Relaxed structures from a DFT study of Gd in place of Hf at the 180° domain wall on (100) in polar orthorhombic (Pca21) HfO2

They can include metastable forms and reference structures, such as a clean host or a free molecule. Learned potentials proposed many of the starting structures, and made any amorphous part.

The defect with the wall at one place (GdHf63O128, charge -1), relaxed in r2SCAN+rVV10:
192
Lattice="5.0433 5.0175 0 -5.0433 5.0175 0 0.0001 -0.3324 41.897" pbc="T T T"
O -1.268 3.901 0.129
O 3.775 3.9 0.129
O -3.829 6.084 0.522
O 1.214 6.084 0.522
Hf -0.203 2.416 1.14
Hf -0.203 7.433 1.14
Hf -2.681 4.729 1.479
Hf 2.362 4.729 1.48
O -1.016 5.819 2.11
O 4.028 5.819 2.11
O 1.087 3.362 2.509
O 1.087 8.38 2.51
O -1.444 3.388 2.731
O -1.444 8.405 2.731
O -3.464 5.738 3.216
O 1.579 5.738 3.216
Hf -0.192 4.742 3.761
Hf -0.192 9.76 3.761
Hf 2.34 2.38 4.093
Hf 2.34 7.398 4.093
O -0.907 1.391 4.662
O -0.907 6.409 4.662
O 1.079 3.744 5.138
O 1.079 8.761 5.138
O -1.441 3.749 5.335
O 3.603 3.749 5.335
O -3.411 6.405 5.846
O 1.632 6.405 5.846
Hf -0.186 2.376 6.381
Hf -0.186 7.393 6.381
Hf -2.704 4.713 6.711
Hf 2.339 4.713 6.711
O -0.882 5.692 7.249
O 4.161 5.692 7.249
O 1.089 3.335 7.76
O 1.089 8.352 7.76
O -1.436 3.335 7.946
O -1.436 8.352 7.946
O -3.408 5.685 8.458
O 1.636 5.685 8.458
Hf -0.177 4.69 8.997
Hf -0.177 9.707 8.997
Hf 2.342 2.359 9.328
Hf 2.342 7.376 9.328
O -0.89 1.357 9.861
O -0.89 6.375 9.861
O 1.084 3.712 10.372
O 1.084 8.73 10.372
O -1.433 3.705 10.571
O 3.61 3.705 10.57
O -3.418 6.363 11.045
O 1.625 6.362 11.045
Hf -0.178 2.322 11.617
Hf -0.178 7.34 11.617
Hf -2.708 4.687 11.948
Hf 2.335 4.687 11.948
O -0.931 5.675 12.498
O 4.112 5.675 12.498
O 1.093 3.309 12.972
O 1.093 8.326 12.971
O -1.427 3.29 13.199
O -1.427 8.308 13.199
O -3.532 5.731 13.597
O 1.511 5.731 13.597
Hf -0.142 4.633 14.235
Hf -0.142 9.651 14.235
Hf 2.34 2.31 14.566
Hf 2.34 7.327 14.566
O -1.305 5.962 15.195
O 3.738 5.961 15.195
O -3.785 3.77 15.575
O 1.259 3.77 15.578
O -1.241 3.503 15.807
O -1.241 8.52 15.806
O 1.317 1.305 16.174
O 1.318 6.322 16.174
Hf -2.322 4.959 16.851
Hf 2.722 4.959 16.851
Hf 0.165 2.635 17.181
Hf 0.164 7.651 17.18
O -1.499 1.548 17.773
O -1.5 6.566 17.774
O -3.599 3.984 18.181
O 1.445 3.985 18.187
O -1.074 3.963 18.413
O 3.969 3.963 18.409
O 0.95 1.594 18.872
O 0.948 6.611 18.874
Hf -2.316 2.589 19.468
Hf 2.728 2.59 19.468
Hf -4.85 4.952 19.798
Hf 0.194 4.952 19.803
O -1.612 5.924 20.328
O 3.427 5.92 20.326
O -3.594 3.567 20.803
O 1.45 3.564 20.819
O -1.066 3.563 21.012
O -1.066 8.576 21.005
O 0.902 0.91 21.512
O 0.905 5.919 21.521
Hf -2.332 4.91 22.085
Hf 2.719 4.91 22.085
Hf 0.188 2.583 22.426
Hf 0.184 7.593 22.424
O -1.629 1.596 22.911
O -1.633 6.605 22.924
O -3.608 3.941 23.411
O 1.446 3.949 23.457
O -1.085 3.942 23.626
O 3.965 3.951 23.598
O 0.891 1.579 24.139
O 0.867 6.604 24.163
Hf -2.34 2.58 24.692
Hf 2.726 2.568 24.703
Hf -4.884 4.926 25.029
Hf 0.196 4.869 25.062
O 3.4 5.929 25.542
O -1.598 5.918 25.596
O -3.565 3.605 25.995
O 1.424 3.41 26.084
O -1.14 8.621 26.162
O -1.08 3.529 26.261
O 0.803 0.809 26.827
O 0.936 5.713 26.754
Hf -2.379 4.866 27.336
Hf 2.701 4.865 27.323
Gd 0.165 7.534 27.627
Hf 0.165 2.543 27.672
O -1.71 1.586 28.172
O -1.851 6.565 28.227
O 1.424 3.892 28.723
O -3.565 3.995 28.828
O -1.076 3.917 28.889
O 3.893 3.953 28.961
O 0.753 1.598 29.491
O 0.92 6.522 29.544
Hf -2.345 2.53 29.954
Hf 2.659 2.528 29.95
Hf -4.877 4.853 30.298
Hf 0.172 4.852 30.297
O -1.663 5.841 30.839
O 3.38 5.858 30.872
O -3.612 3.467 31.396
O 1.426 3.488 31.374
O -1.092 3.48 31.543
O -1.093 8.498 31.549
O 0.875 0.809 32.084
O 0.842 5.8 32.123
Hf -2.348 4.844 32.565
Hf 2.69 4.85 32.569
Hf 0.173 2.51 32.908
Hf 0.176 7.528 32.907
O -1.646 1.516 33.472
O -1.655 6.534 33.465
O -3.603 3.869 33.995
O 1.439 3.858 33.991
O -1.087 3.87 34.162
O 3.954 3.869 34.166
O 0.868 1.515 34.692
O 0.873 6.537 34.7
Hf -2.341 2.49 35.19
Hf 2.701 2.486 35.187
Hf -4.855 4.82 35.521
Hf 0.189 4.822 35.519
O -1.635 5.812 36.087
O 3.407 5.814 36.089
O -3.599 3.452 36.602
O 1.444 3.452 36.598
O -1.077 3.452 36.789
O -1.077 8.469 36.79
O 0.904 0.785 37.278
O 0.901 5.8 37.28
Hf -2.337 4.822 37.806
Hf 2.705 4.822 37.806
Hf 0.197 2.461 38.139
Hf 0.197 7.479 38.139
O -1.576 1.459 38.722
O -1.576 6.477 38.722
O -3.594 3.81 39.2
O 1.449 3.809 39.2
O -1.082 3.839 39.419
O 3.961 3.839 39.42
O 1.015 1.386 39.832
O 1.015 6.403 39.832
Hf -2.356 2.466 40.422
Hf 2.687 2.466 40.422
Hf -4.836 4.781 40.76
Hf 0.208 4.781 40.76
O -1.215 1.111 41.418
O -1.215 6.128 41.418
O 1.27 3.299 41.801
O 1.27 8.316 41.802

The defect with the wall at one place (GdHf63O128, charge -1), relaxed in r2SCAN+rVV10:
192
Lattice="5.0433 5.0175 0 -5.0433 5.0175 0 0.0001 -0.3324 41.897" pbc="T T T"
O -1.277 3.88 0.092
O 3.766 3.881 0.091
O -3.833 6.08 0.456
O 1.211 6.08 0.455
Hf -0.194 2.426 1.139
Hf -0.194 7.444 1.138
Hf -2.679 4.752 1.468
Hf 2.364 4.752 1.468
O -1.012 5.833 2.055
O 4.029 5.836 2.058
O 1.085 3.399 2.47
O 1.086 8.416 2.469
O -1.439 3.422 2.696
O -1.439 8.44 2.692
O -3.46 5.791 3.156
O 1.582 5.789 3.159
Hf -0.197 4.795 3.757
Hf -0.195 9.81 3.755
Hf 2.338 2.435 4.085
Hf 2.341 7.448 4.089
O -0.892 1.462 4.612
O -0.897 6.484 4.604
O 1.083 3.822 5.101
O 1.085 8.838 5.097
O -1.444 3.813 5.293
O 3.599 3.824 5.29
O -3.414 6.482 5.795
O 1.637 6.482 5.802
Hf -0.179 2.471 6.374
Hf -0.181 7.489 6.373
Hf -2.691 4.809 6.707
Hf 2.347 4.803 6.712
O -0.851 5.765 7.165
O 4.159 5.792 7.203
O 1.092 3.442 7.732
O 1.093 8.461 7.725
O -1.427 3.45 7.909
O -1.432 8.446 7.887
O -3.386 5.822 8.404
O 1.657 5.806 8.437
Hf -0.174 4.815 8.984
Hf 4.875 4.815 8.982
Hf 2.343 2.491 9.326
Hf 2.384 7.505 9.329
O -0.924 6.481 9.74
O -0.756 1.559 9.791
O -3.893 3.914 10.317
O 1.075 3.878 10.389
O 3.564 3.957 10.453
O -1.425 3.853 10.557
O 1.849 6.525 11.052
O -3.336 6.564 11.108
Hf -0.167 2.504 11.609
Gd -0.166 7.496 11.653
Hf 2.379 4.827 11.944
Hf -2.701 4.827 11.958
O -0.803 0.771 12.454
O -0.936 5.675 12.527
O 1.079 3.491 13.02
O 1.14 8.583 13.12
O -1.426 3.372 13.193
O 3.564 3.566 13.282
O -3.398 5.89 13.741
O 1.601 5.88 13.688
Hf -0.196 4.832 14.218
Hf 4.882 4.887 14.25
Hf 2.34 2.544 14.588
Hf 2.318 7.549 14.577
O -0.885 1.547 15.137
O -0.861 6.571 15.113
O -3.966 3.914 15.686
O 1.084 3.905 15.658
O -1.448 3.915 15.814
O 3.607 3.907 15.861
O 1.64 1.562 16.379
O 1.643 6.572 16.365
Hf -0.189 2.545 16.85
Hf -0.185 7.555 16.853
Hf -2.715 4.872 17.197
Hf 2.336 4.872 17.197
O -0.886 5.865 17.744
O -0.883 0.857 17.752
O 1.068 3.52 18.275
O 1.069 8.533 18.282
O -1.449 3.515 18.438
O 3.596 3.518 18.454
O -3.399 5.867 18.984
O 1.641 5.87 18.982
Hf -0.193 4.9 19.469
Hf 4.851 4.9 19.473
Hf -2.718 2.563 19.809
Hf 2.325 2.562 19.81
O -0.886 1.583 20.363
O -0.885 6.599 20.361
O -3.972 3.94 20.887
O 1.071 3.941 20.883
O -1.452 3.943 21.055
O 3.592 3.942 21.061
O 1.629 1.596 21.587
O 1.629 6.614 21.586
Hf -0.193 2.583 22.089
Hf -0.192 7.6 22.09
Hf -2.721 4.912 22.423
Hf 2.323 4.912 22.423
O -0.906 0.901 22.981
O -0.906 5.917 22.98
O 1.063 3.563 23.492
O 1.062 8.58 23.493
O -1.454 3.565 23.685
O 3.59 3.565 23.687
O -3.434 5.923 24.17
O 1.609 5.924 24.17
Hf -0.198 4.952 24.71
Hf 4.846 4.952 24.71
Hf -2.731 2.589 25.041
Hf 2.313 2.589 25.041
O -0.952 1.597 25.622
O -0.952 6.614 25.621
O -3.973 3.964 26.089
O 1.07 3.964 26.088
O -1.448 3.985 26.314
O 3.595 3.985 26.315
O 1.494 1.547 26.722
O 1.494 6.564 26.722
Hf -0.167 2.636 27.328
Hf -0.167 7.654 27.329
Hf -2.726 4.96 27.659
Hf 2.317 4.96 27.659
O -1.323 1.307 28.321
O -1.323 6.324 28.321
O 1.236 3.503 28.692
O 1.236 8.521 28.692
O -1.264 3.77 28.923
O 3.78 3.77 28.923
O -3.743 5.963 29.299
O 1.3 5.963 29.299
Hf -2.345 2.312 29.944
Hf -2.345 7.329 29.944
Hf 0.139 4.635 30.274
Hf 0.139 9.653 30.274
O -1.516 5.731 30.9
O 3.527 5.732 30.9
O 1.42 3.29 31.298
O 1.42 8.307 31.298
O -1.099 3.312 31.53
O -1.099 8.329 31.53
O -4.114 5.677 31.994
O 0.929 5.677 31.994
Hf -2.341 4.687 32.563
Hf 2.702 4.687 32.563
Hf 0.172 2.32 32.892
Hf 0.172 7.337 32.892
O -1.627 6.36 33.455
O 3.417 6.36 33.455
O -3.618 3.706 33.924
O 1.425 3.706 33.924
O -1.092 3.708 34.133
O 3.951 3.708 34.133
O 0.893 1.352 34.627
O 0.894 6.369 34.627
Hf -2.349 2.361 35.185
Hf -2.349 7.379 35.185
Hf -4.871 4.69 35.51
Hf 0.172 4.69 35.51
O -1.629 5.697 36.049
O 3.415 5.697 36.049
O -3.614 3.34 36.548
O 1.43 3.34 36.548
O -1.095 3.346 36.757
O -1.095 8.363 36.756
O 0.897 0.692 37.221
O 0.898 5.709 37.221
Hf -2.348 4.73 37.803
Hf 2.695 4.73 37.803
Hf 0.183 2.362 38.132
Hf 0.183 7.38 38.132
O -1.589 1.374 38.682
O -1.589 6.391 38.682
O -3.617 3.739 39.151
O 1.426 3.74 39.151
O -1.097 3.76 39.383
O 3.946 3.76 39.383
O 1.012 1.317 39.775
O 1.012 6.334 39.775
Hf -2.38 2.416 40.421
Hf 2.664 2.416 40.421
Hf -4.862 4.74 40.751
Hf 0.182 4.74 40.751
O -1.212 1.091 41.378
O -1.212 6.108 41.377
O 1.266 3.282 41.759
O 1.266 8.3 41.758

The defect with the wall at one place (GdHf63O128, charge -1), relaxed in r2SCAN+rVV10:
192
Lattice="5.0433 5.0175 0 -5.0433 5.0175 0 0.0001 -0.3324 41.897" pbc="T T T"
O -1.267 3.899 0.116
O 3.777 3.899 0.116
O -3.828 6.084 0.506
O 1.216 6.084 0.506
Hf -0.203 2.414 1.138
Hf -0.203 7.432 1.138
Hf -2.682 4.729 1.477
Hf 2.361 4.728 1.477
O -1.015 5.816 2.093
O 4.028 5.816 2.093
O 1.086 3.36 2.497
O 1.086 8.377 2.497
O -1.445 3.387 2.719
O -1.445 8.404 2.719
O -3.466 5.737 3.2
O 1.578 5.737 3.2
Hf -0.194 4.739 3.76
Hf -0.194 9.756 3.76
Hf 2.339 2.377 4.091
Hf 2.339 7.394 4.091
O -0.907 1.39 4.646
O -0.908 6.407 4.646
O 1.077 3.742 5.126
O 1.077 8.76 5.125
O -1.442 3.745 5.323
O 3.601 3.745 5.323
O -3.413 6.401 5.83
O 1.63 6.401 5.83
Hf -0.188 2.373 6.38
Hf -0.188 7.391 6.38
Hf -2.705 4.71 6.71
Hf 2.338 4.71 6.71
O -0.883 5.689 7.234
O 4.159 5.689 7.234
O 1.087 3.33 7.748
O 1.087 8.348 7.748
O -1.438 3.334 7.934
O -1.438 8.351 7.934
O -3.41 5.684 8.443
O 1.633 5.683 8.444
Hf -0.179 4.686 8.996
Hf -0.179 9.703 8.996
Hf 2.34 2.355 9.327
Hf 2.341 7.372 9.327
O -0.89 1.355 9.847
O -0.892 6.372 9.846
O 1.082 3.71 10.362
O 1.083 8.728 10.359
O -1.435 3.7 10.56
O 3.608 3.701 10.558
O -3.42 6.358 11.031
O 1.623 6.357 11.03
Hf -0.179 2.318 11.617
Hf -0.18 7.336 11.615
Hf -2.709 4.685 11.947
Hf 2.333 4.683 11.947
O -0.932 5.669 12.484
O 4.109 5.671 12.482
O 1.09 3.304 12.964
O 1.092 8.321 12.955
O -1.429 3.288 13.19
O -1.43 8.303 13.185
O -3.536 5.73 13.582
O 1.506 5.729 13.584
Hf -0.144 4.628 14.236
Hf -0.143 9.642 14.231
Hf 2.337 2.307 14.567
Hf 2.34 7.321 14.564
O -1.309 5.957 15.182
O 3.734 5.951 15.181
O -3.787 3.765 15.554
O 1.256 3.77 15.574
O -1.242 3.497 15.801
O -1.245 8.509 15.792
O 1.312 1.305 16.162
O 1.32 6.319 16.166
Hf -2.329 4.954 16.849
Hf 2.725 4.952 16.848
Hf 0.166 2.633 17.189
Hf 0.16 7.638 17.18
O -1.494 1.542 17.762
O -1.505 6.554 17.773
O -3.612 3.98 18.143
O 1.443 3.991 18.192
O -1.085 3.96 18.411
O 3.968 3.969 18.38
O 0.962 1.589 18.864
O 0.934 6.612 18.884
Hf -2.332 2.605 19.459
Hf 2.74 2.595 19.47
Hf 0.2 4.917 19.824
Hf -4.883 4.98 19.788
O 3.438 5.989 20.345
O -1.56 5.978 20.398
O -3.565 3.651 20.741
O 1.422 3.454 20.831
O -1.138 8.669 20.934
O -1.078 3.578 21.038
O 0.967 5.771 21.497
O 0.826 0.859 21.581
Hf -2.377 4.904 22.106
Hf 2.71 4.905 22.094
Hf 0.165 2.581 22.435
Gd 0.164 7.57 22.388
O -1.697 1.62 22.95
O -1.84 6.598 23.006
O 1.424 3.929 23.481
O -3.567 4.029 23.59
O -1.076 3.955 23.661
O 3.894 3.99 23.73
O 0.759 1.634 24.256
O 0.923 6.556 24.306
Hf -2.343 2.568 24.722
Hf 2.66 2.565 24.718
Hf -4.877 4.891 25.065
Hf 0.171 4.891 25.064
O -1.662 5.88 25.61
O 3.382 5.895 25.64
O 1.425 3.528 26.141
O -3.613 3.506 26.163
O -1.092 3.517 26.309
O -1.093 8.535 26.314
O 0.873 0.848 26.854
O 0.841 5.84 26.891
Hf -2.349 4.881 27.333
Hf 2.69 4.887 27.336
Hf 0.171 2.549 27.675
Hf 0.173 7.567 27.675
O -1.653 1.558 28.236
O -1.661 6.576 28.229
O -3.605 3.907 28.766
O 1.437 3.897 28.762
O -1.088 3.911 28.922
O 3.954 3.91 28.925
O 0.857 1.556 29.468
O 0.861 6.578 29.476
Hf 2.699 2.524 29.95
Hf -2.344 2.527 29.953
Hf -4.862 4.859 30.29
Hf 0.182 4.86 30.289
O -1.657 5.836 30.84
O 3.386 5.838 30.842
O -3.606 3.483 31.375
O 1.437 3.484 31.371
O -1.081 3.479 31.534
O -1.082 8.496 31.535
O 0.872 0.807 32.076
O 0.869 5.822 32.078
Hf -2.341 4.843 32.566
Hf 2.701 4.843 32.566
Hf 0.184 2.512 32.904
Hf 0.184 7.529 32.905
O -1.642 1.518 33.452
O -1.643 6.536 33.452
O -3.598 3.867 33.981
O 1.445 3.866 33.98
O -1.081 3.869 34.151
O 3.962 3.869 34.151
O 0.879 1.515 34.678
O 0.879 6.533 34.679
Hf -2.334 2.488 35.185
Hf 2.709 2.488 35.185
Hf -4.849 4.822 35.517
Hf 0.194 4.822 35.517
O -1.629 5.812 36.072
O 3.414 5.812 36.072
O -3.594 3.45 36.586
O 1.449 3.45 36.586
O -1.071 3.453 36.776
O -1.072 8.471 36.776
O 0.909 0.785 37.262
O 0.909 5.803 37.263
Hf -2.333 4.82 37.804
Hf 2.71 4.82 37.803
Hf 0.2 2.459 38.136
Hf 0.2 7.477 38.136
O -1.573 1.46 38.705
O -1.573 6.478 38.705
O -3.591 3.81 39.186
O 1.452 3.81 39.186
O -1.079 3.838 39.406
O 3.964 3.838 39.406
O 1.019 1.384 39.815
O 1.019 6.401 39.815
Hf -2.354 2.468 40.419
Hf 2.689 2.467 40.419
Hf -4.834 4.782 40.757
Hf 0.21 4.782 40.757
O -1.211 1.111 41.4
O -1.211 6.129 41.4
O 1.272 3.298 41.788
O 1.272 8.315 41.788

The defect with the wall at one place (GdHf63O128, charge -1), relaxed in r2SCAN+rVV10:
192
Lattice="5.0433 5.0175 0 -5.0433 5.0175 0 0.0001 -0.3324 41.897" pbc="T T T"
O -1.272 3.896 0.117
O 3.772 3.896 0.117
O -3.834 6.09 0.494
O 1.21 6.09 0.494
Hf -0.19 2.438 1.141
Hf -0.19 7.455 1.141
Hf -2.673 4.761 1.471
Hf 2.37 4.761 1.471
O -1.015 5.854 2.092
O 4.028 5.854 2.092
O 1.088 3.415 2.496
O 1.088 8.433 2.495
O -1.436 3.435 2.721
O -1.436 8.452 2.721
O -3.459 5.802 3.192
O 1.584 5.802 3.192
Hf -0.194 4.811 3.758
Hf 4.85 4.811 3.758
Hf 2.338 2.447 4.09
Hf 2.339 7.465 4.089
O -0.899 1.474 4.644
O -0.899 6.492 4.644
O 1.083 3.833 5.124
O 1.083 8.851 5.123
O -1.443 3.838 5.319
O 3.6 3.838 5.319
O -3.414 6.5 5.831
O 1.629 6.5 5.831
Hf -0.184 2.487 6.377
Hf -0.184 7.505 6.376
Hf -2.7 4.816 6.709
Hf 2.343 4.816 6.708
O -0.882 5.807 7.227
O 4.16 5.807 7.227
O 1.084 3.459 7.75
O 1.084 8.476 7.749
O -1.436 3.461 7.928
O -1.436 8.478 7.927
O -3.397 5.817 8.447
O 1.646 5.817 8.447
Hf -0.183 4.84 8.99
Hf 4.861 4.84 8.989
Hf 2.34 2.499 9.326
Hf 2.34 7.516 9.327
O -0.873 1.526 9.834
O -0.875 6.543 9.834
O -3.956 3.883 10.36
O 1.086 3.883 10.362
O -1.438 3.877 10.539
O 3.605 3.878 10.537
O -3.405 6.548 11.054
O 1.639 6.547 11.053
Hf -0.178 2.528 11.609
Hf -0.178 7.546 11.608
Hf -2.701 4.857 11.941
Hf 2.341 4.855 11.94
O -0.889 0.837 12.449
O -0.886 5.853 12.449
O 1.082 3.499 12.973
O 1.083 8.517 12.967
O -1.435 3.512 13.166
O 3.607 3.507 13.162
O -3.418 5.871 13.64
O 1.625 5.869 13.638
Hf -0.179 4.892 14.227
Hf 4.862 4.892 14.226
Hf 2.332 2.528 14.562
Hf 2.335 7.543 14.559
O -0.925 1.547 15.087
O -0.935 6.557 15.086
O -3.951 3.909 15.558
O 1.09 3.909 15.573
O -1.429 3.925 15.8
O 3.611 3.927 15.786
O 1.507 1.484 16.202
O 1.513 6.5 16.189
Hf -0.146 2.59 16.847
Hf -0.145 7.606 16.836
Hf -2.702 4.907 17.181
Hf 2.336 4.907 17.185
O -1.289 1.247 17.791
O -1.294 6.27 17.795
O 1.245 8.462 18.147
O 1.257 3.432 18.184
O -1.252 3.715 18.419
O 3.798 3.726 18.386
O -3.678 5.89 18.807
O 1.327 5.892 18.778
Hf -2.335 2.265 19.459
Hf -2.29 7.275 19.467
Hf 0.184 4.532 19.819
Hf 0.139 9.631 19.78
O 3.582 5.75 20.404
O -1.421 5.729 20.46
O 1.469 8.314 20.726
O 1.397 3.087 20.794
O -1.152 8.364 20.951
O -1.088 3.279 21.062
O 1.046 5.475 21.427
O -4.17 5.555 21.567
Hf -2.375 4.607 22.106
Hf 2.736 4.621 22.101
Hf 0.169 2.252 22.425
Gd 0.155 7.223 22.374
O -1.83 6.282 23.035
O 3.371 6.33 22.978
O 1.427 3.633 23.449
O -3.569 3.725 23.576
O -1.067 3.658 23.67
O -1.137 8.707 23.734
O 0.777 1.346 24.251
O 0.945 6.261 24.291
Hf -2.342 2.305 24.726
Hf -2.384 7.315 24.72
Hf 0.167 4.618 25.061
Hf 0.167 9.633 25.061
O -1.646 5.627 25.618
O 3.398 5.64 25.642
O 1.427 3.283 26.134
O 1.433 8.277 26.161
O -1.096 3.269 26.317
O -1.096 8.287 26.322
O -4.168 5.628 26.851
O 0.843 5.606 26.887
Hf -2.346 4.655 27.337
Hf 2.693 4.662 27.336
Hf 0.173 2.313 27.676
Hf 0.174 7.332 27.677
O -1.664 6.357 28.236
O 3.387 6.357 28.24
O -3.611 3.696 28.764
O 1.432 3.685 28.758
O -1.087 3.7 28.924
O -1.089 8.718 28.927
O 0.86 1.352 29.469
O 0.865 6.374 29.477
Hf -2.348 2.338 29.955
Hf -2.35 7.353 29.951
Hf -4.868 4.663 30.291
Hf 0.176 4.665 30.289
O -1.653 5.657 30.841
O 3.39 5.659 30.844
O 1.437 3.313 31.372
O 1.438 8.33 31.376
O -1.088 3.308 31.538
O -1.089 8.324 31.539
O 0.865 0.645 32.076
O 0.863 5.66 32.078
Hf -2.343 4.693 32.568
Hf 2.699 4.693 32.568
Hf 0.182 2.355 32.906
Hf 0.182 7.372 32.907
O -1.652 6.394 33.456
O 3.391 6.394 33.456
O -3.607 3.734 33.981
O 1.436 3.733 33.98
O -1.085 3.736 34.152
O 3.959 3.735 34.152
O 0.878 1.389 34.68
O 0.879 6.406 34.68
Hf -2.344 2.377 35.186
Hf -2.344 7.394 35.186
Hf -4.859 4.705 35.519
Hf 0.184 4.705 35.519
O -1.63 5.71 36.073
O 3.413 5.71 36.074
O -3.599 3.355 36.587
O 1.444 3.355 36.587
O -1.083 3.358 36.779
O -1.083 8.376 36.779
O 0.898 0.699 37.263
O 0.897 5.716 37.263
Hf -2.338 4.745 37.805
Hf 2.705 4.745 37.805
Hf 0.195 2.382 38.137
Hf 0.195 7.4 38.137
O -1.584 1.39 38.714
O -1.584 6.408 38.714
O -3.606 3.757 39.183
O 1.437 3.757 39.183
O -1.087 3.778 39.407
O 3.956 3.778 39.407
O 1.014 1.34 39.815
O 1.014 6.358 39.815
Hf -2.368 2.429 40.423
Hf 2.675 2.429 40.423
Hf -4.853 4.754 40.754
Hf 0.191 4.754 40.754
O -1.211 1.101 41.413
O -1.211 6.119 41.413
O 1.272 3.296 41.786
O 1.272 8.314 41.786

The defect with the wall at one place (GdHf63O128, charge -1), relaxed in r2SCAN+rVV10:
192
Lattice="5.0433 5.0175 0 -5.0433 5.0175 0 0.0001 -0.3324 41.897" pbc="T T T"
O -1.27 3.896 0.116
O 3.773 3.896 0.117
O -3.83 6.083 0.503
O 1.213 6.083 0.503
Hf -0.201 2.417 1.139
Hf -0.201 7.435 1.139
Hf -2.68 4.733 1.476
Hf 2.364 4.733 1.476
O -1.012 5.819 2.094
O 4.031 5.819 2.094
O 1.09 3.366 2.496
O 1.09 8.384 2.496
O -1.44 3.393 2.719
O -1.44 8.41 2.719
O -3.459 5.745 3.2
O 1.584 5.745 3.2
Hf -0.187 4.747 3.76
Hf -0.187 9.764 3.76
Hf 2.347 2.385 4.092
Hf 2.347 7.402 4.092
O -0.895 1.402 4.646
O -0.895 6.42 4.646
O 1.088 3.754 5.127
O 1.088 8.772 5.127
O -1.432 3.758 5.321
O 3.611 3.758 5.321
O -3.398 6.414 5.835
O 1.645 6.414 5.835
Hf -0.174 2.389 6.38
Hf -0.174 7.407 6.38
Hf -2.689 4.723 6.712
Hf 2.354 4.723 6.712
O -0.862 5.7 7.231
O 4.181 5.7 7.231
O 1.102 3.346 7.752
O 1.102 8.364 7.752
O -1.423 3.348 7.928
O -1.423 8.365 7.928
O -3.38 5.698 8.454
O 1.663 5.698 8.454
Hf -0.16 4.706 8.994
Hf -0.16 9.723 8.993
Hf 2.365 2.373 9.332
Hf 2.365 7.39 9.332
O -0.85 1.39 9.835
O -0.851 6.407 9.835
O 1.108 3.738 10.368
O 1.108 8.756 10.367
O -1.411 3.733 10.54
O 3.632 3.734 10.538
O -3.367 6.398 11.065
O 1.677 6.397 11.063
Hf -0.153 2.361 11.611
Hf -0.152 7.379 11.61
Hf -2.671 4.699 11.948
Hf 2.371 4.698 11.948
O -0.84 5.673 12.448
O 4.201 5.674 12.447
O 1.119 3.315 12.977
O 1.12 8.333 12.976
O -1.403 3.326 13.157
O -1.404 8.34 13.152
O -3.369 5.673 13.669
O 1.673 5.673 13.668
Hf -0.141 4.676 14.231
Hf -0.141 9.694 14.23
Hf 2.378 2.342 14.562
Hf 2.381 7.361 14.566
O -0.845 1.352 15.07
O -0.856 6.361 15.071
O 1.124 3.704 15.585
O 1.129 8.728 15.58
O -1.391 3.696 15.792
O 3.654 3.698 15.771
O 1.658 6.346 16.246
O -3.378 6.356 16.263
Hf -0.136 7.342 16.847
Hf -0.135 2.327 16.86
Hf -2.66 4.684 17.191
Hf 2.373 4.67 17.171
O -0.888 5.689 17.739
O 4.145 5.681 17.716
O 1.131 3.309 18.189
O 1.139 8.318 18.167
O -1.37 3.32 18.435
O -1.391 8.296 18.398
O -3.482 5.719 18.817
O 1.584 5.707 18.788
Hf -0.097 4.679 19.508
Hf -0.126 9.658 19.466
Hf 2.356 2.301 19.799
Hf 2.408 7.308 19.788
O -1.136 1.053 20.458
O -1.234 6.023 20.508
O -3.767 3.743 20.739
O 1.188 3.664 20.797
O 3.697 3.604 20.946
O -1.269 3.535 21.067
O 1.401 6.177 21.247
O 1.341 1.263 21.422
Hf -2.419 4.872 22.126
Hf 2.653 4.895 22.111
Gd 0.059 7.493 22.339
Hf 0.079 2.528 22.372
O -1.591 1.493 23.033
O -1.694 6.421 23.16
O 1.373 3.876 23.395
O -3.622 3.97 23.528
O -1.107 3.862 23.696
O 3.852 3.92 23.743
O 0.804 1.551 24.18
O 0.975 6.453 24.206
Hf -2.373 2.518 24.72
Hf 2.626 2.511 24.712
Hf -4.915 4.862 25.041
Hf 0.117 4.872 25.046
O -1.659 5.867 25.663
O 3.391 5.878 25.658
O -3.66 3.48 26.125
O 1.373 3.511 26.101
O -1.139 3.487 26.323
O -1.139 8.504 26.321
O 0.859 0.831 26.824
O 0.834 5.835 26.853
Hf -2.386 4.848 27.337
Hf 2.654 4.856 27.328
Hf 0.131 2.513 27.663
Hf 0.13 7.533 27.666
O -1.676 1.517 28.24
O -1.68 6.533 28.243
O 1.396 3.86 28.741
O -3.649 3.867 28.75
O -1.127 3.875 28.928
O 3.914 3.878 28.928
O 0.832 1.517 29.454
O 0.837 6.537 29.461
Hf 2.663 2.493 29.948
Hf -2.379 2.493 29.95
Hf -4.898 4.829 30.286
Hf 0.146 4.831 30.284
O -1.682 5.812 30.842
O 3.361 5.813 30.842
O -3.638 3.459 31.366
O 1.404 3.46 31.362
O -1.115 3.452 31.536
O -1.115 8.47 31.537
O 0.845 0.785 32.069
O 0.843 5.8 32.071
Hf -2.37 4.82 32.564
Hf 2.672 4.82 32.565
Hf 0.155 2.487 32.902
Hf 0.155 7.504 32.903
O -1.667 1.493 33.451
O -1.667 6.511 33.452
O -3.625 3.843 33.977
O 1.418 3.842 33.976
O -1.107 3.846 34.152
O 3.936 3.846 34.153
O 0.858 1.492 34.674
O 0.858 6.51 34.675
Hf -2.358 2.468 35.185
Hf 2.685 2.468 35.184
Hf -4.872 4.802 35.517
Hf 0.172 4.802 35.517
O -1.647 5.796 36.072
O 3.396 5.796 36.072
O -3.613 3.435 36.584
O 1.43 3.435 36.583
O -1.091 3.437 36.778
O -1.091 8.454 36.778
O 0.892 0.771 37.26
O 0.892 5.789 37.26
Hf -2.349 4.807 37.804
Hf 2.694 4.807 37.804
Hf 0.186 2.446 38.137
Hf 0.186 7.464 38.137
O -1.585 1.446 38.707
O -1.585 6.463 38.707
O -3.604 3.798 39.185
O 1.439 3.798 39.185
O -1.091 3.826 39.408
O 3.952 3.826 39.408
O 1.01 1.374 39.813
O 1.01 6.391 39.813
Hf -2.364 2.457 40.421
Hf 2.679 2.457 40.421
Hf -4.844 4.774 40.758
Hf 0.2 4.774 40.758
O -1.216 1.108 41.404
O -1.216 6.125 41.404
O 1.268 3.296 41.788
O 1.268 8.313 41.788
